Relaxed point defects in Al5PSi18C20N4 (Pm)

Each is one defect in a periodic cell, named by the atoms that it adds and removes. Nearby atoms may have rearranged, and its site needn't be the most stable one. Unless it was free, the lattice is the bulk crystal's, which may come from another functional.

N in place of one Si atom (Al20C80N17P4Si71, charge -3), loosely relaxed in r2SCAN:
192
Lattice="10.667 -6.17 -0.0006 10.667 6.17 -0.0006 -0.0088 0 15.1339" pbc="T T T"
Si 13.358 -4.609 0.02
Si 13.334 -1.554 -0.001
C 13.46 -4.417 1.791
C 10.681 -3.095 1.816
C 16.037 -3.061 1.822
C 5.283 -3.049 1.815
C 10.637 3.047 1.812
C 8.06 -4.655 1.888
C 7.998 -1.544 1.885
C 13.328 -1.487 1.897
C 7.993 1.529 1.885
C 13.321 1.552 1.881
C 8.01 4.625 1.884
C 13.124 4.7 1.852
C 10.829 6.019 1.938
C 5.32 0.015 1.97
C 10.664 -0.012 1.969
C 16.016 0.023 1.975
N 1.569 -0.371 2.189
Si 9.909 -4.739 2.489
Si 7.125 -3.093 2.466
Si 12.498 -3.095 2.461
Si 9.783 -1.546 2.483
Si 15.113 -1.514 2.48
Si 4.313 -1.447 2.493
Si 7.078 -0.007 2.5
Si 12.429 0.019 2.502
Si 17.794 -0.002 2.502
Si 4.41 1.549 2.479
Si 9.765 1.503 2.487
Si 15.095 1.544 2.485
Si 7.133 3.09 2.469
Si 12.429 3.092 2.48
Si 9.786 4.625 2.5
N 7.094 -3.087 4.245
N 12.437 -3.059 4.25
N 9.804 -4.609 4.269
N 9.773 -1.565 4.266
N 15.115 -1.551 4.267
N 4.424 -1.535 4.272
N 7.123 -0.005 4.282
N 12.451 0.015 4.288
N 17.806 0 4.285
N 9.765 1.543 4.268
N 4.456 1.579 4.27
N 15.104 1.574 4.268
N 7.106 3.082 4.252
N 12.408 3.082 4.256
N 9.783 4.578 4.281
N 1.784 0.018 4.603
Al 11.597 -4.648 4.993
Al 8.895 -3.103 4.971
Al 14.207 -3.091 4.967
Al 6.196 -1.535 4.968
Al 11.559 -1.548 4.974
Al 16.896 -1.542 4.973
Al 3.513 0.03 4.993
Al 8.892 -0.012 4.976
Al 14.229 0.007 4.975
Al 19.605 -0.007 4.955
Al 6.21 1.539 4.973
Al 16.888 1.538 4.973
Al 11.545 1.557 4.983
Al 8.891 3.079 4.988
Al 14.19 3.113 4.962
Al 11.581 4.679 4.986
C 8.884 -3.086 6.942
C 14.22 -3.083 6.942
C 6.224 -1.547 6.938
C 11.553 -1.54 6.943
C 16.892 -1.546 6.94
C 8.892 -0.004 6.94
C 14.226 0 6.94
C 19.565 -0.002 6.933
C 6.227 1.541 6.943
C 11.552 1.541 6.948
C 16.89 1.541 6.938
C 14.217 3.087 6.938
C 11.546 -4.599 6.983
C 3.587 0.003 6.982
C 8.885 3.078 6.953
C 11.545 4.606 6.978
Si 5.329 -3.085 7.54
Si 2.663 -1.531 7.545
Si 7.997 -1.547 7.541
Si 13.332 -1.544 7.543
Si 0.014 0.002 7.543
Si 10.668 -0.002 7.545
Si 16.002 -0.003 7.541
Si 2.664 1.536 7.548
Si 7.999 1.538 7.546
Si 13.331 1.543 7.541
Si 18.672 1.536 7.538
Si 5.331 3.08 7.543
Si 8.005 4.628 7.541
Si 10.664 -3.083 7.558
Si 5.339 -0.002 7.556
Si 10.666 3.085 7.558
C 10.658 -3.077 9.475
C 2.669 -1.542 9.464
C 7.999 -1.544 9.458
C 13.331 -1.541 9.46
C 0 -0.001 9.462
C 5.348 -0.003 9.467
C 10.666 -0.003 9.456
C 16.002 -0.004 9.457
C 2.669 1.54 9.467
C 8.002 1.533 9.46
C 13.332 1.536 9.459
C 18.667 1.535 9.458
C 5.333 3.081 9.463
C 10.661 3.075 9.474
C 15.998 3.081 9.46
C 8.001 4.628 9.46
Si 11.555 -4.628 10.064
Si 8.881 -3.087 10.066
Si 14.216 -3.088 10.064
Si 6.225 -1.545 10.07
Si 11.552 -1.54 10.072
Si 16.89 -1.545 10.069
Si 3.568 -0.001 10.068
Si 8.895 -0.005 10.071
Si 14.228 -0.003 10.072
Si 19.567 -0.004 10.071
Si 6.228 1.536 10.071
Si 11.552 1.535 10.068
Si 16.889 1.538 10.068
Si 8.883 3.079 10.063
Si 14.214 3.084 10.061
Si 11.556 4.628 10.064
C 11.557 -4.63 11.965
C 8.871 -3.091 11.963
C 14.209 -3.086 11.96
C 6.224 -1.548 11.974
C 11.554 -1.538 11.972
C 16.889 -1.543 11.977
C 3.578 0 11.97
C 8.902 -0.008 11.981
C 14.238 -0.003 11.983
C 19.572 -0.005 11.981
C 6.229 1.538 11.97
C 11.553 1.531 11.969
C 16.888 1.534 11.976
C 8.873 3.079 11.957
C 14.205 3.08 11.958
C 11.558 4.631 11.965
Si 9.785 -4.616 12.588
Si 7.095 -3.091 12.583
Si 12.425 -3.086 12.581
Si 4.441 -1.558 12.585
Si 9.777 -1.566 12.591
Si 15.109 -1.564 12.596
Si 1.803 0.004 12.593
Si 7.125 -0.005 12.602
Si 12.461 -0.004 12.602
Si 17.798 -0.005 12.602
Si 4.452 1.555 12.589
Si 9.776 1.553 12.586
Si 15.108 1.557 12.59
Si 7.097 3.08 12.582
Si 12.418 3.082 12.572
Si 9.784 4.602 12.584
C 1.891 0.016 14.435
C 9.774 -4.526 14.48
C 7.022 -3.095 14.52
C 12.352 -3.08 14.491
C 4.425 -1.653 14.475
C 9.763 -1.662 14.49
C 15.098 -1.655 14.496
C 7.206 -0.009 14.465
C 12.548 -0.003 14.462
C 17.885 -0.005 14.465
C 4.445 1.647 14.464
C 9.759 1.638 14.484
C 15.094 1.651 14.489
C 7.029 3.083 14.511
C 12.341 3.074 14.487
C 9.769 4.505 14.472
Si 8.016 -4.64 15.123
P 10.643 -3.097 15.091
P 15.96 -3.094 15.1
Si 7.994 -1.548 15.117
Al 0.05 -0.015 15.112
Al 5.335 0.002 15.129
Al 10.688 -0.01 15.125
Al 16.024 0 15.129
Si 7.99 1.535 15.116
Si 13.318 1.548 15.116
P 10.623 3.075 15.081
P 15.947 3.093 15.092
Si 8.008 4.623 15.121
Si 13.304 4.633 15.09

N in place of one Si atom (Al20C80N17P4Si71, charge -2, atomic moments summing to 0.7 μB), loosely relaxed in r2SCAN:
192
Lattice="10.667 -6.17 -0.0006 10.667 6.17 -0.0006 -0.0088 0 15.1339" pbc="T T T"
Si 13.365 -4.595 0.008
C 13.474 -4.392 1.774
C 5.293 -3.056 1.814
C 10.686 -3.09 1.808
C 16.042 -3.054 1.817
C 10.64 3.042 1.807
C 8.059 -4.654 1.884
C 8.001 -1.542 1.884
C 13.335 -1.48 1.892
C 7.994 1.53 1.883
C 13.329 1.556 1.881
C 8.017 4.631 1.882
C 13.136 4.691 1.859
C 10.833 6.017 1.946
C 5.323 0.019 1.965
C 10.667 -0.012 1.968
C 16.02 0.024 1.971
N 1.591 -0.344 2.25
Si 9.905 -4.709 2.485
Si 7.131 -3.09 2.469
Si 12.503 -3.084 2.454
Si 9.785 -1.543 2.482
Si 15.118 -1.509 2.477
Si 4.344 -1.446 2.488
Si 7.08 -0.005 2.498
Si 12.433 0.018 2.503
Si 17.791 0 2.5
Si 9.764 1.499 2.481
Si 15.103 1.54 2.485
Si 4.418 1.557 2.473
Si 7.133 3.091 2.469
Si 12.42 3.08 2.469
Si 9.791 4.606 2.485
N 7.097 -3.089 4.245
N 12.438 -3.068 4.245
N 7.103 3.082 4.249
N 12.411 3.076 4.245
N 9.802 -4.622 4.261
N 9.775 -1.57 4.263
N 15.115 -1.55 4.264
N 4.421 -1.546 4.263
N 7.121 -0.007 4.28
N 12.452 0.01 4.287
N 17.803 -0.001 4.282
N 9.767 1.546 4.263
N 4.449 1.574 4.266
N 15.105 1.569 4.267
N 9.776 4.585 4.265
N 1.777 -0.004 4.592
Al 11.597 -4.656 4.993
Al 8.895 -3.107 4.972
Al 14.209 -3.089 4.973
Al 11.562 -1.553 4.975
Al 6.198 -1.541 4.97
Al 16.893 -1.544 4.976
Al 3.511 0.021 4.993
Al 8.892 -0.014 4.978
Al 14.228 0.003 4.978
Al 19.593 -0.01 4.969
Al 6.206 1.539 4.974
Al 11.547 1.547 4.984
Al 16.889 1.539 4.977
Al 8.884 3.079 4.985
Al 14.192 3.103 4.972
Al 11.573 4.663 5
C 8.884 -3.089 6.941
C 14.219 -3.084 6.945
C 6.222 -1.548 6.939
C 11.553 -1.542 6.944
C 16.891 -1.545 6.941
C 8.891 -0.005 6.94
C 14.226 0 6.942
C 19.564 -0.004 6.936
C 6.225 1.541 6.942
C 11.551 1.54 6.947
C 16.889 1.541 6.941
C 8.884 3.078 6.949
C 14.215 3.086 6.94
C 11.547 -4.604 6.981
C 3.582 0.003 6.979
C 11.543 4.603 6.982
Si 7.997 -1.548 7.542
Si 13.331 -1.544 7.546
Si 10.667 -0.004 7.545
Si 16.001 -0.003 7.545
Si 7.998 1.536 7.545
Si 13.33 1.542 7.545
Si 18.67 1.534 7.542
Si 5.331 3.081 7.546
Si 15.993 3.084 7.543
Si 8.003 4.627 7.545
Si 10.664 -3.085 7.56
Si 2.662 -1.534 7.551
Si 0.01 0 7.551
Si 5.337 -0.003 7.557
Si 2.664 1.536 7.555
Si 10.663 3.082 7.562
C 10.657 -3.079 9.475
C 2.667 -1.541 9.468
C 7.997 -1.545 9.461
C 13.33 -1.54 9.462
C 0 -0.001 9.466
C 5.346 -0.004 9.468
C 10.665 -0.003 9.456
C 16.001 -0.004 9.459
C 2.667 1.54 9.472
C 8 1.533 9.458
C 13.33 1.536 9.461
C 18.665 1.535 9.46
C 5.332 3.082 9.465
C 10.66 3.076 9.475
C 15.996 3.081 9.463
C 8 4.627 9.462
Si 11.554 -4.627 10.069
Si 8.879 -3.088 10.068
Si 14.215 -3.086 10.066
Si 6.222 -1.545 10.073
Si 11.551 -1.539 10.072
Si 16.889 -1.545 10.069
Si 3.567 -0.001 10.071
Si 8.894 -0.005 10.07
Si 14.227 -0.002 10.071
Si 19.565 -0.004 10.071
Si 6.227 1.537 10.07
Si 11.55 1.535 10.069
Si 16.888 1.538 10.068
Si 8.881 3.078 10.063
Si 14.212 3.084 10.062
Si 11.555 4.627 10.067
C 11.555 -4.629 11.97
C 8.872 -3.092 11.968
C 14.209 -3.084 11.961
C 6.219 -1.546 11.982
C 11.553 -1.537 11.973
C 16.888 -1.543 11.977
C 3.575 0.001 11.975
C 8.9 -0.007 11.98
C 14.236 -0.002 11.982
C 19.571 -0.006 11.982
C 6.229 1.539 11.969
C 11.551 1.532 11.97
C 16.886 1.535 11.977
C 8.873 3.08 11.958
C 14.204 3.082 11.962
C 11.558 4.632 11.97
Si 9.783 -4.618 12.589
Si 7.093 -3.091 12.584
Si 12.426 -3.082 12.578
Si 4.436 -1.557 12.589
Si 9.776 -1.563 12.589
Si 15.109 -1.561 12.592
Si 1.802 0.007 12.596
Si 7.125 -0.003 12.6
Si 12.46 -0.002 12.601
Si 17.796 -0.004 12.599
Si 4.452 1.558 12.585
Si 9.774 1.551 12.582
Si 15.107 1.557 12.587
Si 7.098 3.081 12.579
Si 12.419 3.081 12.569
Si 9.782 4.604 12.581
C 1.892 0.021 14.442
C 9.773 -4.529 14.49
C 7.02 -3.093 14.522
C 12.351 -3.073 14.489
C 4.418 -1.654 14.491
C 9.761 -1.661 14.489
C 15.1 -1.652 14.492
C 7.207 -0.007 14.464
C 12.547 0 14.462
C 17.883 -0.005 14.462
C 9.758 1.638 14.48
C 4.451 1.651 14.46
C 15.094 1.652 14.487
C 7.03 3.085 14.511
C 12.343 3.076 14.492
C 9.769 4.505 14.475
P 10.643 -3.092 15.085
P 15.964 -3.089 15.095
Si 7.993 -1.546 15.114
Si 13.329 -1.547 15.128
Al 0.052 -0.02 15.106
Al 5.338 0.006 15.123
Al 10.688 -0.009 15.121
Al 16.023 0.002 15.125
Si 7.99 1.536 15.112
Si 13.321 1.546 15.111
Si 18.677 1.53 15.118
P 10.621 3.069 15.075
P 15.948 3.089 15.091
Si 8.007 4.625 15.113
Si 13.295 4.638 15.091

C in place of one Al atom (Al19C81N16P4Si72, charge +1), loosely relaxed in r2SCAN:
192
Lattice="10.667 -6.17 -0.0006 10.667 6.17 -0.0006 -0.0088 0 15.1339" pbc="T T T"
C 0.04 0.001 0
C 0.011 0 1.673
C 10.675 -3.089 1.819
C 15.994 -3.083 1.818
C 10.675 3.091 1.819
C 15.994 3.084 1.818
C 2.671 -1.546 1.886
C 8.003 -1.544 1.888
C 13.332 -1.538 1.885
C 18.662 -1.534 1.882
C 2.672 1.547 1.886
C 8.003 1.544 1.889
C 13.333 1.54 1.885
C 18.662 1.535 1.882
C 5.341 0.001 1.971
C 10.667 0 1.962
C 16.002 0 1.967
Si 9.779 -4.649 2.426
Si 1.773 0 2.442
Si 9.778 4.65 2.427
Si 7.12 -3.085 2.474
Si 12.463 -3.081 2.485
Si 4.45 -1.522 2.492
Si 9.779 -1.522 2.488
Si 15.109 -1.52 2.494
Si 7.104 0 2.508
Si 12.432 0 2.504
Si 17.759 0 2.509
Si 4.45 1.523 2.492
Si 9.779 1.523 2.488
Si 15.109 1.521 2.493
Si 7.12 3.086 2.474
Si 12.463 3.082 2.485
N 9.795 -4.642 4.205
N 7.097 -3.09 4.247
N 1.759 0 4.223
N 7.097 3.09 4.247
N 9.795 4.643 4.206
N 12.433 -3.083 4.252
N 4.44 -1.561 4.267
N 9.78 -1.567 4.264
N 15.108 -1.561 4.269
N 7.13 0 4.286
N 12.457 0 4.282
N 17.791 0 4.282
N 4.44 1.561 4.267
N 9.78 1.566 4.263
N 15.108 1.561 4.268
N 12.433 3.083 4.253
Al 11.557 -4.629 4.969
Al 8.886 -3.098 4.969
Al 14.215 -3.084 4.995
Al 6.224 -1.541 4.993
Al 11.557 -1.54 4.991
Al 16.886 -1.541 4.99
Al 3.553 0 4.97
Al 8.901 0 4.992
Al 14.23 0 4.99
Al 19.566 0 4.969
Al 6.224 1.541 4.993
Al 11.557 1.54 4.991
Al 16.885 1.541 4.99
Al 8.886 3.098 4.969
Al 14.215 3.084 4.995
Al 11.557 4.629 4.97
C 11.556 -4.627 6.931
C 8.888 -3.09 6.935
C 11.556 -1.543 6.948
C 16.888 -1.544 6.946
C 3.554 0 6.933
C 14.226 0 6.947
C 19.562 0 6.93
C 11.556 1.543 6.948
C 16.888 1.544 6.946
C 8.888 3.09 6.935
C 11.556 4.627 6.932
C 14.219 -3.085 6.951
C 6.223 -1.543 6.953
C 8.895 0 6.952
C 6.223 1.543 6.953
C 14.219 3.085 6.951
Si 8 -4.63 7.546
Si 10.665 -3.087 7.547
Si 2.666 -1.54 7.548
Si 0.002 0 7.541
Si 2.666 1.539 7.548
Si 10.665 3.086 7.548
Si 8 4.63 7.545
Si 5.332 -3.085 7.556
Si 8.003 -1.544 7.556
Si 13.333 -1.541 7.554
Si 5.33 0 7.556
Si 10.67 0 7.556
Si 16.001 0 7.552
Si 8.003 1.543 7.556
Si 13.333 1.54 7.554
Si 5.332 3.084 7.556
C 5.331 -3.085 9.47
C 10.663 -3.088 9.466
C 2.663 -1.538 9.465
C 8.003 -1.545 9.482
C 13.332 -1.54 9.466
C 18.666 -1.538 9.46
C 0.001 -0.001 9.454
C 5.325 -0.001 9.479
C 10.67 0 9.466
C 16.001 -0.001 9.462
C 2.664 1.537 9.465
C 8.004 1.544 9.482
C 13.333 1.539 9.466
C 18.666 1.537 9.46
C 5.331 3.084 9.47
C 10.663 3.086 9.467
Si 11.554 -4.631 10.06
Si 8.886 -3.099 10.076
Si 14.216 -3.086 10.062
Si 6.22 -1.542 10.079
Si 11.556 -1.542 10.069
Si 16.887 -1.541 10.066
Si 3.546 0 10.09
Si 8.902 0 10.085
Si 14.229 0 10.073
Si 19.562 0 10.06
Si 6.22 1.542 10.079
Si 11.556 1.541 10.069
Si 16.887 1.54 10.066
Si 8.886 3.099 10.076
Si 14.216 3.085 10.062
Si 11.554 4.63 10.061
C 11.554 -4.629 11.971
C 8.882 -3.113 12.003
C 14.208 -3.087 11.964
C 6.22 -1.539 11.991
C 11.556 -1.543 11.979
C 16.886 -1.54 11.976
C 3.537 0 12.038
C 8.914 -0.001 12.007
C 14.235 0 11.986
C 19.565 0 11.972
C 6.22 1.539 11.991
C 11.555 1.543 11.98
C 16.886 1.539 11.976
C 8.883 3.113 12.003
C 14.207 3.087 11.964
C 11.554 4.629 11.971
Si 9.798 -4.657 12.596
Si 7.092 -3.092 12.582
Si 12.431 -3.085 12.568
Si 4.437 -1.558 12.594
Si 9.784 -1.577 12.593
Si 15.108 -1.559 12.582
Si 1.737 0 12.617
Si 7.133 0 12.607
Si 12.46 0 12.593
Si 17.788 0 12.584
Si 4.437 1.559 12.594
Si 9.783 1.577 12.593
Si 15.108 1.559 12.581
Si 7.093 3.092 12.582
Si 12.431 3.085 12.568
Si 9.798 4.658 12.597
C 7.038 -3.097 14.516
C 12.369 -3.085 14.51
C 9.766 -1.734 14.497
C 15.092 -1.653 14.489
C 4.405 -1.63 14.495
C 7.237 0 14.476
C 12.538 0 14.462
C 17.865 0 14.451
C 4.405 1.63 14.494
C 9.766 1.734 14.496
C 15.093 1.654 14.488
C 7.038 3.096 14.516
C 12.368 3.085 14.511
C 9.901 -4.767 14.572
C 1.596 0 14.562
C 9.901 4.767 14.573
Si 13.282 -4.623 15.13
P 10.674 -3.147 15.111
P 15.949 -3.082 15.094
Si 7.999 -1.558 15.121
Si 13.327 -1.538 15.114
Si 18.676 -1.495 15.125
Al 5.366 0 15.125
Al 10.682 0 15.119
Al 16.013 0 15.12
Si 13.327 1.538 15.114
Si 18.676 1.495 15.125
Si 8 1.559 15.122
P 10.673 3.147 15.111
P 15.949 3.083 15.094
Si 13.282 4.624 15.13

C in place of one P atom (Al20C81N16P3Si72, charge -1), loosely relaxed in r2SCAN:
192
Lattice="10.667 -6.17 -0.0006 10.667 6.17 -0.0006 -0.0088 0 15.1339" pbc="T T T"
C 15.993 -3.086 1.677
C 10.662 -3.086 1.817
C 10.658 3.085 1.816
C 15.996 3.085 1.817
C 2.667 -1.539 1.886
C 8.001 -1.541 1.886
C 13.33 -1.542 1.885
C 18.664 -1.536 1.884
C 2.662 1.542 1.886
C 7.996 1.536 1.885
C 13.334 1.54 1.885
C 18.668 1.54 1.885
C 0.003 0 1.969
C 5.337 -0.003 1.967
C 10.669 0 1.968
C 16.004 0.003 1.966
Si 15.124 -1.549 2.437
Si 4.456 1.548 2.438
Si 7.089 3.085 2.424
Si 9.777 -4.648 2.486
Si 7.122 -3.086 2.471
Si 12.459 -3.085 2.47
Si 4.446 -1.518 2.484
Si 9.777 -1.523 2.485
Si 1.768 0.005 2.497
Si 7.096 0.001 2.496
Si 12.435 -0.006 2.495
Si 17.762 -0.002 2.496
Si 9.768 1.521 2.481
Si 15.113 1.518 2.484
Si 12.453 3.085 2.468
Si 9.769 4.648 2.482
N 7.094 -3.085 4.249
N 15.113 -1.57 4.241
N 4.446 1.569 4.242
N 7.083 3.085 4.223
N 12.427 3.084 4.247
N 9.774 -4.61 4.268
N 12.425 -3.085 4.25
N 4.441 -1.562 4.267
N 9.774 -1.561 4.268
N 1.791 0 4.282
N 7.125 -0.002 4.281
N 12.459 -0.001 4.28
N 17.792 0.001 4.281
N 9.772 1.56 4.265
N 15.107 1.561 4.266
N 9.772 4.608 4.265
Al 11.556 -4.629 4.983
Al 8.878 -3.085 4.987
Al 14.217 -3.086 4.971
Al 6.22 -1.54 4.983
Al 11.555 -1.542 4.983
Al 16.884 -1.547 4.968
Al 3.57 0.009 4.971
Al 8.895 0 4.984
Al 14.236 -0.011 4.971
Al 19.562 -0.002 4.983
Al 6.217 1.545 4.969
Al 11.552 1.54 4.982
Al 16.886 1.539 4.982
Al 8.865 3.084 4.973
Al 14.21 3.084 4.987
Al 11.553 4.628 4.983
C 11.555 -4.627 6.945
C 8.885 -3.086 6.947
C 14.218 -3.086 6.939
C 6.222 -1.545 6.944
C 11.556 -1.544 6.944
C 16.889 -1.544 6.935
C 3.56 0.001 6.938
C 8.893 -0.001 6.944
C 14.227 -0.002 6.937
C 19.56 -0.001 6.943
C 6.222 1.543 6.936
C 11.556 1.543 6.945
C 16.889 1.543 6.943
C 8.883 3.084 6.94
C 14.217 3.084 6.949
C 11.556 4.626 6.946
Si 5.335 0.001 7.549
Si 16.001 -0.003 7.548
Si 7.998 1.541 7.549
Si 5.331 3.084 7.547
Si 7.998 4.627 7.55
Si 5.331 -3.086 7.553
Si 10.666 -3.086 7.553
Si 2.667 -1.539 7.554
Si 7.999 -1.541 7.552
Si 13.335 -1.542 7.55
Si 0.001 -0.001 7.554
Si 10.668 -0.001 7.553
Si 2.668 1.54 7.551
Si 13.334 1.537 7.554
Si 18.666 1.539 7.552
Si 10.663 3.083 7.553
C 5.33 -3.086 9.467
C 10.665 -3.086 9.468
C 2.667 -1.536 9.472
C 7.999 -1.54 9.464
C 13.334 -1.54 9.464
C 0.001 -0.001 9.463
C 5.336 -0.001 9.46
C 10.668 -0.002 9.462
C 16.003 -0.002 9.46
C 2.667 1.538 9.465
C 7.998 1.538 9.463
C 13.334 1.533 9.471
C 18.666 1.538 9.464
C 5.331 3.084 9.462
C 10.661 3.084 9.473
C 7.998 4.63 9.463
Si 11.557 -4.631 10.074
Si 8.882 -3.086 10.066
Si 14.219 -3.086 10.072
Si 6.221 -1.541 10.073
Si 11.557 -1.541 10.074
Si 16.887 -1.544 10.077
Si 3.568 0.007 10.089
Si 8.895 0 10.077
Si 14.235 -0.009 10.089
Si 19.562 -0.002 10.076
Si 6.22 1.542 10.077
Si 11.555 1.538 10.078
Si 16.888 1.539 10.073
Si 8.874 3.084 10.077
Si 14.215 3.084 10.071
Si 11.554 4.63 10.078
C 11.556 -4.631 11.979
C 8.874 -3.086 11.964
C 14.207 -3.086 11.962
C 6.222 -1.541 11.978
C 11.555 -1.54 11.979
C 16.888 -1.54 11.976
C 3.581 0.013 12.006
C 8.902 -0.001 11.985
C 14.248 -0.015 12.005
C 19.569 0 11.985
C 6.221 1.538 11.976
C 11.553 1.535 11.986
C 16.888 1.539 11.977
C 8.858 3.084 11.98
C 14.208 3.085 11.969
C 11.554 4.633 11.986
Si 9.778 -4.613 12.588
Si 7.094 -3.086 12.578
Si 12.433 -3.085 12.581
Si 4.445 -1.554 12.594
Si 9.777 -1.558 12.588
Si 15.126 -1.59 12.639
Si 1.803 0.005 12.608
Si 7.123 0.003 12.601
Si 12.47 -0.006 12.606
Si 17.791 -0.004 12.6
Si 4.459 1.588 12.641
Si 9.769 1.56 12.594
Si 15.111 1.554 12.594
Si 7.063 3.084 12.622
Si 12.427 3.084 12.581
Si 9.769 4.608 12.594
C 9.765 -4.518 14.49
C 7.026 -3.086 14.515
C 12.351 -3.085 14.513
C 15.167 -1.779 14.544
C 9.764 -1.653 14.49
C 4.436 -1.646 14.495
C 1.903 0.017 14.472
C 7.211 -0.005 14.462
C 12.57 -0.018 14.47
C 17.877 0.004 14.461
C 15.104 1.645 14.494
C 9.743 1.655 14.495
C 4.5 1.778 14.545
C 12.352 3.083 14.517
C 9.743 4.514 14.495
C 6.884 3.084 14.56
Si 13.378 -4.592 15.111
P 10.631 -3.085 15.085
C 15.958 -3.085 15.078
Si 13.379 -1.578 15.111
Si 18.608 -1.565 15.111
Si 2.666 -1.537 15.113
Si 7.993 -1.539 15.112
Al 16.016 -0.052 15.115
Al 0.026 0.001 15.119
Al 10.693 -0.001 15.119
Al 5.349 0.052 15.115
Si 13.334 1.536 15.113
Si 18.66 1.537 15.111
Si 7.94 1.565 15.111
P 10.615 3.084 15.085
P 15.965 3.085 15.088

Al in place of one N atom (Al21C80N15P4Si72, charge +2), loosely relaxed in r2SCAN:
192
Lattice="10.667 -6.17 -0.0006 10.667 6.17 -0.0006 -0.0088 0 15.1339" pbc="T T T"
Al 5.34 0.038 -0.001
C 16.052 -2.953 1.676
C 13.289 -4.592 1.83
C 5.328 -3.066 1.818
C 10.651 -3.057 1.806
C 10.661 3.108 1.811
C 8.005 -4.602 1.882
C 2.655 -1.525 1.887
C 7.987 -1.512 1.897
C 13.339 -1.522 1.862
C 18.687 -1.501 1.868
C 16.012 0.037 1.948
C 8.005 1.579 1.869
C 13.332 1.554 1.881
C 10.689 -6.134 1.958
C 10.667 0.017 1.961
C 5.296 0.07 2.099
Si 4.403 1.783 2.225
Si 12.44 -3.056 2.447
Si 7.144 3.134 2.44
Si 9.782 -4.624 2.482
Si 7.116 -3.071 2.476
Si 4.404 -1.557 2.507
Si 9.778 -1.505 2.473
Si 15.121 -1.474 2.451
Si 1.779 0.018 2.507
Si 7.141 0.048 2.456
Si 12.436 0.01 2.486
Si 17.772 0.029 2.488
Si 9.788 1.543 2.466
Si 15.107 1.532 2.486
Si 12.449 3.09 2.469
Si 9.796 4.688 2.457
Al 5.164 0.8 4.087
N 12.456 -3.114 4.223
N 15.138 -1.584 4.229
N 12.414 3.064 4.249
N 7.184 3.161 4.231
N 9.813 4.667 4.242
N 9.785 -4.591 4.262
N 7.098 -3.072 4.254
N 4.422 -1.716 4.275
N 9.78 -1.567 4.258
N 1.778 -0.022 4.293
N 12.463 -0.024 4.269
N 17.803 0.02 4.27
N 7.061 0.107 4.305
N 15.107 1.507 4.265
N 9.776 1.563 4.259
Al 14.266 -3.145 4.904
Al 9.021 3.173 4.946
Al 11.562 -4.636 4.985
Al 8.88 -3.091 4.991
Al 6.187 -1.604 5.041
Al 11.582 -1.571 4.977
Al 16.896 -1.509 4.973
Al 8.98 -0.033 4.992
Al 14.237 -0.045 4.976
Al 19.57 0.032 4.977
Al 11.571 1.511 4.98
Al 16.882 1.536 4.983
Al 14.186 2.977 5.008
Al 11.554 4.615 4.984
Al 3.423 -0.259 5.19
Al 6.999 1.747 5.406
C 11.541 -4.647 6.94
C 8.868 -3.096 6.946
C 14.22 -3.139 6.901
C 11.54 -1.568 6.931
C 16.87 -1.563 6.932
C 8.862 -0.012 6.948
C 14.212 -0.028 6.932
C 19.545 -0.018 6.933
C 11.539 1.515 6.935
C 16.873 1.532 6.94
C 8.824 3.035 6.908
C 11.529 4.595 6.944
C 6.198 -1.559 6.972
C 14.194 3.056 6.964
C 3.504 -0.071 7.082
C 6.201 1.52 7.082
Si 13.323 -1.573 7.527
Si 18.637 -1.545 7.546
Si 15.985 -0.012 7.546
Si 10.649 3.049 7.542
Si 10.65 -3.107 7.551
Si 15.97 -3.085 7.577
Si 7.976 -1.568 7.57
Si 5.295 -0.042 7.6
Si 10.664 -0.025 7.553
Si 2.642 1.511 7.57
Si 13.318 1.507 7.558
Si 18.649 1.526 7.553
Si 15.975 3.058 7.572
Si 13.29 4.57 7.622
Si 10.651 6.152 7.553
Si 8.015 1.5 7.677
C 13.321 -1.557 9.444
C 10.639 3.071 9.45
C 10.648 -3.096 9.46
C 15.978 -3.086 9.477
C 7.983 -1.545 9.475
C 5.319 -0.013 9.491
C 10.649 -0.013 9.457
C 15.988 -0.005 9.45
C 2.649 1.533 9.472
C 7.995 1.529 9.524
C 13.314 1.525 9.462
C 18.652 1.53 9.461
C 15.979 3.076 9.479
C 7.988 4.618 9.452
C 13.303 4.599 9.506
C 10.656 6.158 9.457
Si 11.539 -4.636 10.07
Si 8.869 -3.095 10.066
Si 14.196 -3.093 10.069
Si 6.205 -1.55 10.09
Si 11.543 -1.553 10.06
Si 16.875 -1.54 10.065
Si 3.539 -0.013 10.084
Si 8.889 -0.02 10.104
Si 14.214 -0.009 10.06
Si 19.552 -0.005 10.07
Si 6.195 1.535 10.09
Si 11.539 1.53 10.066
Si 16.875 1.533 10.072
Si 8.877 3.09 10.08
Si 14.198 3.068 10.086
Si 11.531 4.617 10.08
C 11.542 -4.627 11.973
C 8.862 -3.08 11.964
C 14.194 -3.077 11.961
C 6.21 -1.535 11.993
C 11.541 -1.531 11.966
C 16.881 -1.528 11.963
C 3.558 0.006 11.991
C 8.89 0.004 12.005
C 14.223 0.012 11.963
C 19.561 0.005 11.978
C 6.209 1.549 11.986
C 11.542 1.547 11.969
C 16.878 1.545 11.977
C 8.873 3.097 11.961
C 14.198 3.089 11.98
C 11.538 4.633 11.978
Si 9.767 -4.605 12.58
Si 7.085 -3.08 12.577
Si 12.412 -3.074 12.558
Si 9.766 -1.554 12.585
Si 4.432 -1.547 12.595
Si 15.095 -1.537 12.551
Si 1.781 0.003 12.587
Si 7.108 0.009 12.606
Si 12.451 0.01 12.582
Si 17.788 0.01 12.588
Si 4.43 1.568 12.579
Si 9.77 1.569 12.583
Si 15.101 1.565 12.582
Si 7.096 3.101 12.553
Si 12.416 3.092 12.574
Si 9.77 4.623 12.586
C 15.088 -1.604 14.436
C 9.76 -4.499 14.484
C 7.017 -3.067 14.519
C 12.341 -3.057 14.491
C 4.427 -1.624 14.516
C 9.752 -1.634 14.49
C 1.877 0.013 14.451
C 7.192 0.024 14.491
C 12.539 0.021 14.452
C 17.881 0.023 14.455
C 4.429 1.696 14.496
C 9.761 1.672 14.485
C 15.092 1.676 14.487
C 7.039 3.117 14.471
C 12.35 3.1 14.512
C 9.769 4.539 14.488
P 15.984 -3.005 15.001
Al 10.69 -6.144 15.11
Si 7.993 -4.607 15.107
Si 13.297 -4.597 15.061
P 10.617 -3.065 15.074
Si 2.65 -1.526 15.109
Si 7.985 -1.525 15.107
Si 13.326 -1.519 15.082
Si 18.669 -1.512 15.091
Al 10.684 0.018 15.106
Al 16.022 0.03 15.099
Si 7.993 1.576 15.087
Si 13.324 1.559 15.104
P 10.625 3.105 15.077
P 15.957 3.1 15.086
